Relaxed structures from a DFT study of the reaction B2H6(g) → BH3* + BH3(g) (dissociative adsorption) at the two atoms of one dimer (bare Ge and bare Ge) on otherwise H-covered Si(001)-2×1, with its top layer of Ge

They can include metastable forms and reference structures, such as a clean host or a free molecule. Learned potentials proposed many of the starting structures, and made any amorphous part.

A slab (BGe16H49Si96), relaxed in r2SCAN+rVV10 with the first 64 atoms held:
162
Lattice="15.3748 0 0 0 15.3748 0 0 0 25" pbc="T T F"
H 1.922 0.789 6
H 5.766 0.789 6
H 9.609 0.789 6
H 13.453 0.789 6
H 1.922 3.055 6
H 5.766 3.055 6
H 9.609 3.055 6
H 13.453 3.055 6
H 1.922 4.633 6
H 5.766 4.633 6
H 9.609 4.633 6
H 13.453 4.633 6
H 1.922 6.899 6
H 5.766 6.899 6
H 9.609 6.899 6
H 13.453 6.899 6
H 1.922 8.476 6
H 5.766 8.476 6
H 9.609 8.476 6
H 13.453 8.476 6
H 1.922 10.742 6
H 5.766 10.742 6
H 9.609 10.742 6
H 13.453 10.742 6
H 1.922 12.32 6
H 5.766 12.32 6
H 9.609 12.32 6
H 13.453 12.32 6
H 1.922 14.586 6
H 5.766 14.586 6
H 9.609 14.586 6
H 13.453 14.586 6
Si 1.922 1.922 6.968
Si 5.766 1.922 6.968
Si 9.609 1.922 6.968
Si 13.453 1.922 6.968
Si 1.922 5.766 6.968
Si 5.766 5.766 6.968
Si 9.609 5.766 6.968
Si 13.453 5.766 6.968
Si 1.922 9.609 6.968
Si 5.766 9.609 6.968
Si 9.609 9.609 6.968
Si 13.453 9.609 6.968
Si 1.922 13.453 6.968
Si 5.766 13.453 6.968
Si 9.609 13.453 6.968
Si 13.453 13.453 6.968
Si 0 1.922 8.327
Si 3.844 1.922 8.327
Si 7.687 1.922 8.327
Si 11.531 1.922 8.327
Si 0 5.766 8.327
Si 3.844 5.766 8.327
Si 7.687 5.766 8.327
Si 11.531 5.766 8.327
Si 0 9.609 8.327
Si 3.844 9.609 8.327
Si 7.687 9.609 8.327
Si 11.531 9.609 8.327
Si 0 13.453 8.327
Si 3.844 13.453 8.327
Si 7.687 13.453 8.327
Si 11.531 13.453 8.327
Si 3.874 0 9.685
Si 7.66 0 9.685
Si 11.56 0 9.685
Si 15.346 0 9.684
Si 3.871 3.844 9.684
Si 7.654 3.842 9.678
Si 11.567 3.841 9.677
Si 15.344 3.844 9.685
Si 3.874 7.687 9.688
Si 7.665 7.687 9.689
Si 11.557 7.687 9.691
Si 15.342 7.687 9.687
Si 3.871 11.531 9.684
Si 7.654 11.533 9.678
Si 11.567 11.534 9.677
Si 15.344 11.53 9.685
Si 9.611 3.831 10.943
Si 9.611 11.544 10.943
Si 1.922 0 10.967
Si 9.61 0 10.97
Si 1.921 3.844 10.968
Si 1.92 7.687 10.968
Si 9.609 7.687 10.986
Si 1.921 11.53 10.968
Si 5.768 0 11.12
Si 13.454 0 11.117
Si 5.764 3.841 11.115
Si 13.452 3.847 11.12
Si 5.772 7.687 11.122
Si 13.45 7.687 11.126
Si 5.764 11.534 11.115
Si 13.452 11.528 11.12
Si 1.922 1.922 12.286
Si 9.612 1.925 12.282
Si 9.622 5.736 12.275
Si 1.919 5.766 12.288
Si 1.919 9.609 12.288
Si 9.622 9.639 12.275
Si 9.612 13.45 12.282
Si 1.922 13.453 12.286
Si 5.766 1.923 12.52
Si 13.454 1.922 12.515
Si 5.759 5.761 12.519
Si 13.442 5.764 12.528
Si 5.759 9.613 12.519
Si 13.442 9.611 12.528
Si 5.766 13.452 12.52
Si 13.454 13.453 12.515
Si 7.791 5.69 13.747
Si 7.791 9.684 13.747
Si 0.098 1.922 13.761
Si 3.745 1.922 13.762
Si 7.789 1.922 13.76
Si 11.435 1.924 13.758
Si 0.094 5.766 13.763
Si 3.741 5.765 13.766
Si 11.42 5.768 13.778
Si 0.094 9.609 13.763
Si 3.741 9.61 13.766
Si 11.42 9.606 13.778
Si 0.098 13.453 13.761
Si 3.745 13.453 13.762
Si 7.789 13.453 13.76
Si 11.435 13.451 13.758
Ge 8.543 7.687 14.757
Ge 0.676 0 15.036
Ge 3.167 0 15.038
Ge 8.369 0 15.033
Ge 10.859 0 15.03
Ge 0.674 3.844 15.038
Ge 3.164 3.842 15.04
Ge 0.673 7.687 15.04
Ge 3.164 7.687 15.041
Ge 0.674 11.531 15.038
Ge 3.164 11.533 15.04
Ge 8.389 3.815 15.071
Ge 10.875 3.838 15.053
Ge 11.018 7.687 15.129
Ge 10.875 11.537 15.053
Ge 8.389 11.56 15.071
H 8.33 7.687 16.431
H 0.111 0 16.464
H 3.733 0 16.464
H 7.802 0 16.459
H 11.423 0 16.458
H 0.109 3.84 16.465
H 3.732 3.842 16.466
H 7.797 3.831 16.485
H 11.438 3.823 16.479
H 0.11 7.687 16.467
H 3.732 7.688 16.467
H 0.109 11.534 16.465
H 3.732 11.533 16.466
H 7.797 11.543 16.485
H 11.438 11.552 16.479
B 9.686 7.688 16.778
H 9.711 6.641 17.354
H 9.71 8.736 17.354

A slab (B2Ge16H52Si96), relaxed in r2SCAN+rVV10 with the first 64 atoms held:
166
Lattice="15.3748 0 0 0 15.3748 0 0 0 27.5" pbc="T T F"
H 1.922 0.789 6
H 5.766 0.789 6
H 9.609 0.789 6
H 13.453 0.789 6
H 1.922 3.055 6
H 5.766 3.055 6
H 9.609 3.055 6
H 13.453 3.055 6
H 1.922 4.633 6
H 5.766 4.633 6
H 9.609 4.633 6
H 13.453 4.633 6
H 1.922 6.899 6
H 5.766 6.899 6
H 9.609 6.899 6
H 13.453 6.899 6
H 1.922 8.476 6
H 5.766 8.476 6
H 9.609 8.476 6
H 13.453 8.476 6
H 1.922 10.742 6
H 5.766 10.742 6
H 9.609 10.742 6
H 13.453 10.742 6
H 1.922 12.32 6
H 5.766 12.32 6
H 9.609 12.32 6
H 13.453 12.32 6
H 1.922 14.586 6
H 5.766 14.586 6
H 9.609 14.586 6
H 13.453 14.586 6
Si 1.922 1.922 6.968
Si 5.766 1.922 6.968
Si 9.609 1.922 6.968
Si 13.453 1.922 6.968
Si 1.922 5.766 6.968
Si 5.766 5.766 6.968
Si 9.609 5.766 6.968
Si 13.453 5.766 6.968
Si 1.922 9.609 6.968
Si 5.766 9.609 6.968
Si 9.609 9.609 6.968
Si 13.453 9.609 6.968
Si 1.922 13.453 6.968
Si 5.766 13.453 6.968
Si 9.609 13.453 6.968
Si 13.453 13.453 6.968
Si 0 1.922 8.327
Si 3.844 1.922 8.327
Si 7.687 1.922 8.327
Si 11.531 1.922 8.327
Si 0 5.766 8.327
Si 3.844 5.766 8.327
Si 7.687 5.766 8.327
Si 11.531 5.766 8.327
Si 0 9.609 8.327
Si 3.844 9.609 8.327
Si 7.687 9.609 8.327
Si 11.531 9.609 8.327
Si 0 13.453 8.327
Si 3.844 13.453 8.327
Si 7.687 13.453 8.327
Si 11.531 13.453 8.327
Si 3.871 0 9.683
Si 7.657 0 9.684
Si 11.559 0 9.685
Si 15.344 0 9.686
Si 3.877 3.844 9.685
Si 7.659 3.844 9.684
Si 11.561 3.845 9.685
Si 15.348 3.844 9.684
Si 3.875 7.687 9.683
Si 7.653 7.687 9.683
Si 11.558 7.687 9.682
Si 15.349 7.687 9.683
Si 3.877 11.531 9.685
Si 7.658 11.532 9.683
Si 11.56 11.53 9.685
Si 15.347 11.531 9.684
Si 1.921 0 10.967
Si 9.607 -0.001 10.967
Si 1.924 3.844 10.966
Si 9.611 3.844 10.968
Si 1.924 7.688 10.966
Si 9.607 7.688 10.962
Si 1.924 11.532 10.965
Si 9.608 11.533 10.966
Si 5.763 0 11.115
Si 13.45 -0.001 11.121
Si 5.77 3.848 11.121
Si 13.455 3.842 11.118
Si 5.762 7.687 11.12
Si 13.453 7.688 11.11
Si 5.769 11.526 11.121
Si 13.454 11.532 11.118
Si 1.921 1.922 12.286
Si 9.604 1.921 12.285
Si 1.927 5.765 12.285
Si 9.573 5.772 12.289
Si 1.926 9.61 12.285
Si 9.571 9.606 12.284
Si 1.921 13.453 12.285
Si 9.605 13.452 12.287
Si 5.765 1.922 12.512
Si 13.451 1.923 12.521
Si 5.788 5.768 12.522
Si 13.464 5.771 12.511
Si 5.787 9.607 12.522
Si 13.463 9.604 12.511
Si 5.765 13.453 12.512
Si 13.45 13.45 12.522
Si 11.438 5.733 13.746
Si 3.759 5.763 13.75
Si 3.759 9.612 13.749
Si 11.434 9.641 13.737
Si 0.098 1.922 13.762
Si 3.746 1.922 13.759
Si 7.78 1.928 13.76
Si 11.427 1.921 13.76
Si 0.105 5.768 13.767
Si 7.784 5.866 13.804
Si 7.784 9.508 13.802
Si 0.104 9.609 13.765
Si 7.78 13.445 13.761
Si 11.427 13.448 13.766
Si 0.098 13.452 13.762
Si 3.747 13.452 13.758
Ge 10.498 7.691 14.723
Ge 0.678 0 15.037
Ge 3.169 0 15.034
Ge 8.354 -0.001 15.034
Ge 10.845 -0.001 15.038
Ge 0.682 3.843 15.039
Ge 3.174 3.847 15.034
Ge 10.81 3.835 15.035
Ge 8.32 3.879 15.012
Ge 0.711 7.69 15.033
Ge 3.195 7.688 15.022
Ge 0.683 11.532 15.038
Ge 3.173 11.528 15.032
Ge 8.32 11.494 15.013
Ge 10.811 11.53 15.039
Ge 8.083 7.688 15.416
H 0.111 -0.001 16.464
H 3.733 0 16.462
H 7.793 0 16.463
H 11.414 0.003 16.465
H 0.112 3.847 16.466
H 3.737 3.847 16.462
H 7.794 3.846 16.455
H 11.403 3.858 16.452
H 0.186 7.69 16.474
H 3.751 7.688 16.453
H 0.116 11.528 16.465
H 3.737 11.53 16.461
H 7.79 11.525 16.455
H 11.404 11.492 16.456
H 13.022 6.608 16.679
H 11.293 7.714 16.697
H 13.151 8.651 16.68
B 12.466 7.74 17.01
B 13.032 6.415 17.994
H 12.264 5.556 18.275
H 12.501 7.588 18.307
H 14.164 6.413 18.352

A slab (B2Ge16H52Si96), relaxed in r2SCAN+rVV10 with the first 64 atoms held:
166
Lattice="15.3748 0 0 0 15.3748 0 0 0 27.5" pbc="T T F"
H 1.922 0.789 6
H 5.766 0.789 6
H 9.609 0.789 6
H 13.453 0.789 6
H 1.922 3.055 6
H 5.766 3.055 6
H 9.609 3.055 6
H 13.453 3.055 6
H 1.922 4.633 6
H 5.766 4.633 6
H 9.609 4.633 6
H 13.453 4.633 6
H 1.922 6.899 6
H 5.766 6.899 6
H 9.609 6.899 6
H 13.453 6.899 6
H 1.922 8.476 6
H 5.766 8.476 6
H 9.609 8.476 6
H 13.453 8.476 6
H 1.922 10.742 6
H 5.766 10.742 6
H 9.609 10.742 6
H 13.453 10.742 6
H 1.922 12.32 6
H 5.766 12.32 6
H 9.609 12.32 6
H 13.453 12.32 6
H 1.922 14.586 6
H 5.766 14.586 6
H 9.609 14.586 6
H 13.453 14.586 6
Si 1.922 1.922 6.968
Si 5.766 1.922 6.968
Si 9.609 1.922 6.968
Si 13.453 1.922 6.968
Si 1.922 5.766 6.968
Si 5.766 5.766 6.968
Si 9.609 5.766 6.968
Si 13.453 5.766 6.968
Si 1.922 9.609 6.968
Si 5.766 9.609 6.968
Si 9.609 9.609 6.968
Si 13.453 9.609 6.968
Si 1.922 13.453 6.968
Si 5.766 13.453 6.968
Si 9.609 13.453 6.968
Si 13.453 13.453 6.968
Si 0 1.922 8.327
Si 3.844 1.922 8.327
Si 7.687 1.922 8.327
Si 11.531 1.922 8.327
Si 0 5.766 8.327
Si 3.844 5.766 8.327
Si 7.687 5.766 8.327
Si 11.531 5.766 8.327
Si 0 9.609 8.327
Si 3.844 9.609 8.327
Si 7.687 9.609 8.327
Si 11.531 9.609 8.327
Si 0 13.453 8.327
Si 3.844 13.453 8.327
Si 7.687 13.453 8.327
Si 11.531 13.453 8.327
Si 3.871 0 9.683
Si 7.655 -0.001 9.683
Si 11.559 0 9.684
Si 15.344 0 9.685
Si 3.877 3.845 9.687
Si 7.657 3.845 9.686
Si 11.56 3.844 9.685
Si 15.349 3.844 9.684
Si 3.875 7.687 9.683
Si 7.652 7.687 9.684
Si 11.557 7.687 9.682
Si 15.349 7.687 9.682
Si 3.878 11.53 9.686
Si 7.656 11.531 9.684
Si 11.56 11.53 9.684
Si 15.349 11.532 9.683
Si 1.921 0.001 10.967
Si 1.924 3.845 10.967
Si 9.61 3.843 10.969
Si 1.924 7.687 10.967
Si 9.607 7.686 10.962
Si 1.925 11.532 10.966
Si 9.608 11.533 10.965
Si 9.606 15.372 10.964
Si 5.762 0 11.115
Si 13.45 -0.001 11.119
Si 13.455 3.841 11.116
Si 5.769 3.851 11.126
Si 5.761 7.687 11.122
Si 13.453 7.686 11.108
Si 5.769 11.524 11.125
Si 13.455 11.535 11.113
Si 1.921 1.923 12.286
Si 9.601 1.918 12.282
Si 1.924 5.767 12.288
Si 9.571 5.77 12.291
Si 1.927 9.61 12.284
Si 9.568 9.605 12.283
Si 1.922 13.453 12.285
Si 9.605 13.452 12.287
Si 5.763 1.921 12.513
Si 13.452 1.922 12.518
Si 5.785 5.772 12.53
Si 13.465 5.769 12.509
Si 5.786 9.603 12.529
Si 13.466 9.606 12.503
Si 5.765 13.453 12.513
Si 13.451 13.451 12.521
Si 11.441 5.73 13.743
Si 11.438 9.647 13.725
Si 0.097 1.922 13.762
Si 3.745 1.923 13.76
Si 7.778 1.925 13.759
Si 11.426 1.915 13.753
Si 0.101 5.768 13.768
Si 3.753 5.768 13.758
Si 7.786 5.868 13.811
Si 7.787 9.508 13.809
Si 0.103 9.611 13.761
Si 3.755 9.609 13.756
Si 7.78 13.445 13.761
Si 11.428 13.448 13.764
Si 0.098 13.454 13.761
Si 3.746 13.453 13.759
Ge 10.511 7.695 14.71
Ge 0.677 0 15.037
Ge 3.167 0 15.035
Ge 0.679 3.843 15.039
Ge 3.17 3.847 15.035
Ge 10.808 3.826 15.025
Ge 8.318 3.876 15.011
Ge 0.688 7.692 15.037
Ge 3.176 7.689 15.034
Ge 0.681 11.533 15.036
Ge 3.172 11.529 15.033
Ge 8.322 11.495 15.014
Ge 10.812 11.531 15.036
Ge 8.354 15.373 15.034
Ge 10.845 15.372 15.038
Ge 8.098 7.689 15.427
H 11.398 3.828 16.446
H 0.11 -0.001 16.464
H 3.732 0 16.463
H 7.794 -0.001 16.464
H 11.415 0.005 16.464
H 0.109 3.845 16.466
H 3.733 3.844 16.464
H 7.799 3.842 16.458
H 0.128 7.7 16.467
H 3.736 7.69 16.464
H 11.658 7.91 16.503
H 0.111 11.527 16.462
H 3.734 11.532 16.462
H 7.794 11.529 16.456
H 11.407 11.493 16.452
H 13.126 6.458 16.722
B 12.141 6.983 17.123
H 11.224 6.091 17.372
H 12.317 7.409 18.346
B 11.351 6.543 18.611
H 10.366 7.129 18.915
H 11.814 5.669 19.267

A slab (B2Ge16H52Si96), relaxed in r2SCAN+rVV10 with the first 64 atoms held:
166
Lattice="15.3748 0 0 0 15.3748 0 0 0 27.5" pbc="T T F"
H 1.922 0.789 6
H 5.766 0.789 6
H 9.609 0.789 6
H 13.453 0.789 6
H 1.922 3.055 6
H 5.766 3.055 6
H 9.609 3.055 6
H 13.453 3.055 6
H 1.922 4.633 6
H 5.766 4.633 6
H 9.609 4.633 6
H 13.453 4.633 6
H 1.922 6.899 6
H 5.766 6.899 6
H 9.609 6.899 6
H 13.453 6.899 6
H 1.922 8.476 6
H 5.766 8.476 6
H 9.609 8.476 6
H 13.453 8.476 6
H 1.922 10.742 6
H 5.766 10.742 6
H 9.609 10.742 6
H 13.453 10.742 6
H 1.922 12.32 6
H 5.766 12.32 6
H 9.609 12.32 6
H 13.453 12.32 6
H 1.922 14.586 6
H 5.766 14.586 6
H 9.609 14.586 6
H 13.453 14.586 6
Si 1.922 1.922 6.968
Si 5.766 1.922 6.968
Si 9.609 1.922 6.968
Si 13.453 1.922 6.968
Si 1.922 5.766 6.968
Si 5.766 5.766 6.968
Si 9.609 5.766 6.968
Si 13.453 5.766 6.968
Si 1.922 9.609 6.968
Si 5.766 9.609 6.968
Si 9.609 9.609 6.968
Si 13.453 9.609 6.968
Si 1.922 13.453 6.968
Si 5.766 13.453 6.968
Si 9.609 13.453 6.968
Si 13.453 13.453 6.968
Si 0 1.922 8.327
Si 3.844 1.922 8.327
Si 7.687 1.922 8.327
Si 11.531 1.922 8.327
Si 0 5.766 8.327
Si 3.844 5.766 8.327
Si 7.687 5.766 8.327
Si 11.531 5.766 8.327
Si 0 9.609 8.327
Si 3.844 9.609 8.327
Si 7.687 9.609 8.327
Si 11.531 9.609 8.327
Si 0 13.453 8.327
Si 3.844 13.453 8.327
Si 7.687 13.453 8.327
Si 11.531 13.453 8.327
Si 3.871 0 9.682
Si 7.656 0.001 9.683
Si 11.559 0 9.685
Si 15.344 0 9.685
Si 3.877 3.845 9.686
Si 7.655 3.843 9.683
Si 11.559 3.844 9.684
Si 15.348 3.843 9.683
Si 3.874 7.688 9.683
Si 7.652 7.688 9.683
Si 11.558 7.688 9.682
Si 15.349 7.688 9.683
Si 3.878 11.529 9.687
Si 7.659 11.53 9.686
Si 11.561 11.53 9.685
Si 15.349 11.531 9.684
Si 1.921 0 10.966
Si 9.607 0.001 10.966
Si 1.924 3.844 10.966
Si 9.607 3.839 10.964
Si 1.923 7.688 10.967
Si 9.606 7.688 10.961
Si 1.924 11.53 10.967
Si 9.611 11.53 10.969
Si 5.763 0.001 11.114
Si 13.45 0.001 11.12
Si 13.455 3.84 11.114
Si 5.768 3.851 11.125
Si 5.761 7.687 11.121
Si 13.453 7.689 11.11
Si 5.77 11.523 11.125
Si 13.455 11.534 11.116
Si 1.922 1.922 12.285
Si 9.605 1.922 12.287
Si 1.925 5.766 12.285
Si 9.566 5.767 12.279
Si 1.925 9.609 12.288
Si 9.575 9.602 12.292
Si 1.922 13.453 12.285
Si 9.603 13.455 12.284
Si 5.765 1.922 12.513
Si 13.45 1.924 12.521
Si 5.785 5.772 12.529
Si 13.464 5.769 12.503
Si 5.786 9.602 12.529
Si 13.465 9.607 12.512
Si 5.764 13.454 12.511
Si 13.453 13.452 12.52
Si 11.433 5.728 13.722
Si 11.442 9.643 13.748
Si 0.098 1.921 13.761
Si 3.746 1.922 13.759
Si 7.78 1.93 13.762
Si 11.428 1.927 13.765
Si 0.101 5.764 13.761
Si 3.754 5.766 13.755
Si 7.787 5.865 13.807
Si 7.787 9.506 13.809
Si 0.102 9.611 13.77
Si 3.755 9.607 13.756
Si 7.778 13.449 13.758
Si 0.099 13.453 13.762
Si 3.747 13.454 13.758
Si 11.427 13.459 13.757
Ge 10.512 7.68 14.714
Ge 0.678 0 15.037
Ge 3.168 0 15.035
Ge 8.354 0.001 15.034
Ge 10.845 0.003 15.039
Ge 0.681 3.842 15.036
Ge 3.172 3.846 15.034
Ge 10.814 3.846 15.036
Ge 8.323 3.88 15.015
Ge 0.689 7.684 15.035
Ge 3.178 7.686 15.034
Ge 0.686 11.535 15.04
Ge 3.175 11.529 15.033
Ge 8.314 11.498 15.01
Ge 10.803 11.545 15.026
Ge 8.099 7.686 15.423
H 13.382 9.551 16.384
H 0.111 -0.001 16.464
H 3.733 0 16.463
H 0.112 3.846 16.463
H 3.733 3.845 16.462
H 7.797 3.849 16.458
H 11.409 3.888 16.452
H 11.629 7.345 16.476
H 0.132 7.674 16.468
H 3.734 7.686 16.464
H 0.124 11.538 16.469
H 3.738 11.533 16.461
H 7.795 11.532 16.456
H 11.387 11.537 16.451
H 7.794 15.373 16.464
H 11.415 15.372 16.465
H 11.562 9.24 17.3
B 12.883 9.316 17.436
B 11.777 7.973 17.505
H 13.058 8.031 17.732
H 13.112 9.949 18.413
H 11.196 7.621 18.476

A slab (BGe16H49Si96), relaxed in r2SCAN+rVV10 with the first 64 atoms held:
162
Lattice="15.3748 0 0 0 15.3748 0 0 0 27.5" pbc="T T F"
H 1.922 0.789 6
H 5.766 0.789 6
H 9.609 0.789 6
H 13.453 0.789 6
H 1.922 3.055 6
H 5.766 3.055 6
H 9.609 3.055 6
H 13.453 3.055 6
H 1.922 4.633 6
H 5.766 4.633 6
H 9.609 4.633 6
H 13.453 4.633 6
H 1.922 6.899 6
H 5.766 6.899 6
H 9.609 6.899 6
H 13.453 6.899 6
H 1.922 8.476 6
H 5.766 8.476 6
H 9.609 8.476 6
H 13.453 8.476 6
H 1.922 10.742 6
H 5.766 10.742 6
H 9.609 10.742 6
H 13.453 10.742 6
H 1.922 12.32 6
H 5.766 12.32 6
H 9.609 12.32 6
H 13.453 12.32 6
H 1.922 14.586 6
H 5.766 14.586 6
H 9.609 14.586 6
H 13.453 14.586 6
Si 1.922 1.922 6.968
Si 5.766 1.922 6.968
Si 9.609 1.922 6.968
Si 13.453 1.922 6.968
Si 1.922 5.766 6.968
Si 5.766 5.766 6.968
Si 9.609 5.766 6.968
Si 13.453 5.766 6.968
Si 1.922 9.609 6.968
Si 5.766 9.609 6.968
Si 9.609 9.609 6.968
Si 13.453 9.609 6.968
Si 1.922 13.453 6.968
Si 5.766 13.453 6.968
Si 9.609 13.453 6.968
Si 13.453 13.453 6.968
Si 0 1.922 8.327
Si 3.844 1.922 8.327
Si 7.687 1.922 8.327
Si 11.531 1.922 8.327
Si 0 5.766 8.327
Si 3.844 5.766 8.327
Si 7.687 5.766 8.327
Si 11.531 5.766 8.327
Si 0 9.609 8.327
Si 3.844 9.609 8.327
Si 7.687 9.609 8.327
Si 11.531 9.609 8.327
Si 0 13.453 8.327
Si 3.844 13.453 8.327
Si 7.687 13.453 8.327
Si 11.531 13.453 8.327
Si 3.871 0 9.683
Si 7.655 0 9.684
Si 11.559 0 9.685
Si 15.344 0 9.686
Si 3.874 3.843 9.683
Si 7.658 3.847 9.689
Si 11.562 3.844 9.684
Si 15.351 3.842 9.681
Si 3.872 7.687 9.683
Si 7.649 7.687 9.683
Si 11.558 7.687 9.682
Si 15.35 7.687 9.682
Si 3.874 11.531 9.683
Si 7.658 11.528 9.689
Si 11.562 11.53 9.684
Si 15.351 11.532 9.681
Si 1.921 0 10.967
Si 9.607 0 10.966
Si 1.924 3.843 10.967
Si 9.615 3.843 10.973
Si 1.923 7.687 10.968
Si 9.604 7.687 10.96
Si 1.925 11.531 10.967
Si 9.615 11.531 10.974
Si 5.761 0 11.116
Si 13.45 0 11.122
Si 5.762 3.845 11.12
Si 13.458 3.835 11.11
Si 5.757 7.687 11.121
Si 13.454 7.687 11.108
Si 5.762 11.529 11.12
Si 13.458 11.54 11.11
Si 1.921 1.922 12.286
Si 9.605 1.92 12.289
Si 1.925 5.765 12.286
Si 9.571 5.779 12.296
Si 1.925 9.61 12.286
Si 9.57 9.595 12.296
Si 1.921 13.453 12.286
Si 9.605 13.455 12.289
Si 5.761 1.921 12.515
Si 13.452 1.923 12.523
Si 5.76 5.765 12.52
Si 13.475 5.761 12.496
Si 5.761 9.61 12.52
Si 13.476 9.613 12.496
Si 5.761 13.454 12.515
Si 13.452 13.452 12.523
Si 11.465 5.718 13.742
Si 11.466 9.657 13.742
Si 0.099 1.922 13.763
Si 3.743 1.923 13.763
Si 7.778 1.926 13.76
Si 11.428 1.923 13.765
Si 0.103 5.763 13.762
Si 3.743 5.77 13.767
Si 7.76 5.816 13.79
Si 0.103 9.612 13.762
Si 3.743 9.605 13.766
Si 7.76 9.558 13.791
Si 7.778 13.448 13.76
Si 0.099 13.453 13.763
Si 3.744 13.452 13.763
Si 11.428 13.452 13.765
Ge 10.561 7.688 14.662
Ge 0.677 0 15.039
Ge 3.167 0 15.038
Ge 8.352 0 15.035
Ge 10.844 0 15.042
Ge 0.68 3.842 15.04
Ge 3.17 3.846 15.041
Ge 10.805 3.835 15.045
Ge 8.316 3.863 15.032
Ge 0.674 7.687 15.035
Ge 3.164 7.687 15.049
Ge 0.68 11.533 15.04
Ge 3.17 11.529 15.041
Ge 8.317 11.511 15.033
Ge 10.806 11.541 15.045
Ge 8.125 7.686 15.268
H 0.108 0 16.464
H 3.732 0 16.465
H 7.79 0 16.463
H 11.411 0 16.468
H 0.106 3.845 16.463
H 3.734 3.844 16.467
H 7.781 3.835 16.467
H 11.401 3.876 16.458
H 0.097 7.687 16.457
H 3.709 7.688 16.478
H 0.106 11.529 16.463
H 3.734 11.53 16.467
H 7.783 11.54 16.468
H 11.403 11.501 16.457
H 6.266 7.651 17.031
B 7.461 7.674 17.249
H 7.909 6.654 17.711
H 7.872 8.708 17.715

A slab (BGe16H49Si96), relaxed in r2SCAN+rVV10 with the first 64 atoms held:
162
Lattice="15.3748 0 0 0 15.3748 0 0 0 27.5" pbc="T T F"
H 1.922 0.789 6
H 5.766 0.789 6
H 9.609 0.789 6
H 13.453 0.789 6
H 1.922 3.055 6
H 5.766 3.055 6
H 9.609 3.055 6
H 13.453 3.055 6
H 1.922 4.633 6
H 5.766 4.633 6
H 9.609 4.633 6
H 13.453 4.633 6
H 1.922 6.899 6
H 5.766 6.899 6
H 9.609 6.899 6
H 13.453 6.899 6
H 1.922 8.476 6
H 5.766 8.476 6
H 9.609 8.476 6
H 13.453 8.476 6
H 1.922 10.742 6
H 5.766 10.742 6
H 9.609 10.742 6
H 13.453 10.742 6
H 1.922 12.32 6
H 5.766 12.32 6
H 9.609 12.32 6
H 13.453 12.32 6
H 1.922 14.586 6
H 5.766 14.586 6
H 9.609 14.586 6
H 13.453 14.586 6
Si 1.922 1.922 6.968
Si 5.766 1.922 6.968
Si 9.609 1.922 6.968
Si 13.453 1.922 6.968
Si 1.922 5.766 6.968
Si 5.766 5.766 6.968
Si 9.609 5.766 6.968
Si 13.453 5.766 6.968
Si 1.922 9.609 6.968
Si 5.766 9.609 6.968
Si 9.609 9.609 6.968
Si 13.453 9.609 6.968
Si 1.922 13.453 6.968
Si 5.766 13.453 6.968
Si 9.609 13.453 6.968
Si 13.453 13.453 6.968
Si 0 1.922 8.327
Si 3.844 1.922 8.327
Si 7.687 1.922 8.327
Si 11.531 1.922 8.327
Si 0 5.766 8.327
Si 3.844 5.766 8.327
Si 7.687 5.766 8.327
Si 11.531 5.766 8.327
Si 0 9.609 8.327
Si 3.844 9.609 8.327
Si 7.687 9.609 8.327
Si 11.531 9.609 8.327
Si 0 13.453 8.327
Si 3.844 13.453 8.327
Si 7.687 13.453 8.327
Si 11.531 13.453 8.327
Si 3.87 0 9.683
Si 7.655 0 9.684
Si 11.559 0 9.686
Si 15.344 0 9.686
Si 3.873 3.843 9.683
Si 7.658 3.847 9.689
Si 11.563 3.844 9.684
Si 15.35 3.843 9.683
Si 3.871 7.687 9.682
Si 7.648 7.687 9.682
Si 11.56 7.687 9.681
Si 15.35 7.687 9.682
Si 3.873 11.532 9.683
Si 7.658 11.528 9.689
Si 11.563 11.53 9.684
Si 15.351 11.532 9.683
Si 1.92 0 10.968
Si 9.606 0 10.966
Si 1.924 3.844 10.968
Si 9.616 3.842 10.972
Si 1.923 7.687 10.969
Si 9.606 7.687 10.956
Si 1.924 11.531 10.968
Si 9.616 11.533 10.972
Si 5.761 0 11.117
Si 13.45 0 11.122
Si 5.761 3.845 11.119
Si 13.457 3.837 11.113
Si 5.757 7.687 11.12
Si 13.454 7.687 11.109
Si 5.762 11.53 11.119
Si 13.457 11.538 11.113
Si 1.921 1.922 12.287
Si 9.604 1.919 12.29
Si 1.925 5.765 12.288
Si 9.573 5.779 12.29
Si 1.926 9.609 12.288
Si 9.574 9.595 12.29
Si 1.921 13.453 12.287
Si 9.604 13.456 12.29
Si 5.761 1.921 12.515
Si 13.452 1.923 12.523
Si 5.759 5.764 12.517
Si 13.473 5.765 12.502
Si 5.759 9.61 12.517
Si 13.474 9.61 12.502
Si 5.761 13.454 12.515
Si 13.452 13.452 12.523
Si 11.459 5.725 13.746
Si 11.459 9.651 13.747
Si 0.099 1.922 13.764
Si 3.743 1.923 13.763
Si 7.777 1.927 13.761
Si 11.428 1.923 13.764
Si 0.105 5.765 13.765
Si 3.744 5.77 13.768
Si 7.762 5.816 13.779
Si 0.105 9.61 13.765
Si 3.745 9.605 13.768
Si 7.763 9.559 13.779
Si 7.777 13.448 13.761
Si 0.099 13.452 13.764
Si 3.743 13.451 13.763
Si 11.428 13.453 13.765
Ge 10.539 7.688 14.679
Ge 0.677 0 15.039
Ge 3.167 0 15.038
Ge 8.352 0 15.036
Ge 10.844 0 15.043
Ge 0.681 3.842 15.041
Ge 3.171 3.846 15.042
Ge 10.804 3.835 15.043
Ge 8.316 3.867 15.029
Ge 0.683 7.687 15.04
Ge 0.681 11.533 15.041
Ge 3.172 11.529 15.042
Ge 8.316 11.508 15.029
Ge 10.805 11.541 15.043
Ge 3.174 7.687 15.054
Ge 8.09 7.688 15.261
H 0.109 0 16.465
H 3.732 0 16.464
H 7.79 0 16.464
H 11.411 0 16.469
H 0.107 3.844 16.464
H 3.734 3.843 16.468
H 7.781 3.846 16.464
H 11.399 3.874 16.456
H 0.1 7.687 16.46
H 3.73 7.687 16.48
H 0.107 11.529 16.464
H 3.734 11.533 16.468
H 7.781 11.527 16.465
H 11.4 11.503 16.456
H 6.6 6.65 17.142
H 6.529 8.693 17.091
B 7.21 7.695 17.177
H 8.104 7.748 17.982
